Relaxed surfaces of CuFeO2 (R-3m)

Miller indices refer to the conventional cell with roughly a = 3.0 Å, c = 17.1 Å. A slab's termination, or an adsorbate's site, needn't be the most stable one. Unless it was free, the lattice is the bulk crystal's, which may come from another functional.

A (01-12) slab (12 Cu, 12 Fe and 24 O atoms), relaxed in r2SCAN+rVV10:
48
Lattice="6.0593 0 0 3.0296 5.9479 0 0 0 27.625" pbc="T T F"
O 4.575 3.467 7.147
O 7.604 3.467 7.147
Fe 3.056 2.471 7.701
Fe 6.086 2.471 7.701
Cu 4.558 5.198 7.712
Cu 7.588 5.198 7.712
O 1.513 1.04 8.054
O 4.543 1.04 8.054
O 3.022 2.679 9.636
O 6.052 2.679 9.636
Fe 1.517 1.375 10.037
Fe 4.547 1.375 10.037
Cu 3.025 4.417 10.152
Cu 6.055 4.417 10.152
O 3.023 0.219 10.624
O 6.053 0.219 10.624
O 1.526 1.949 12.03
O 4.556 1.949 12.03
Cu 4.553 3.697 12.542
Cu 7.583 3.697 12.542
Fe 3.044 0.765 12.589
Fe 6.074 0.765 12.589
O 4.556 5.434 13.085
O 7.586 5.434 13.085
O 3.018 1.185 14.54
O 6.048 1.185 14.54
Fe 4.53 5.853 15.036
Fe 7.559 5.853 15.036
Cu 3.021 2.922 15.083
Cu 6.051 2.922 15.083
O 3.018 4.67 15.595
O 6.048 4.67 15.595
O 1.521 0.452 17.001
O 4.551 0.452 17.001
Cu 1.519 2.201 17.473
Cu 4.549 2.202 17.473
Fe 3.027 5.244 17.588
Fe 6.057 5.244 17.588
O 4.552 3.94 17.989
O 7.582 3.94 17.989
O 3.031 5.579 19.571
O 6.061 5.579 19.571
Cu 3.016 1.421 19.913
Cu 6.046 1.421 19.913
Fe 4.518 4.148 19.924
Fe 7.547 4.148 19.924
O 2.999 3.152 20.478
O 6.029 3.152 20.478
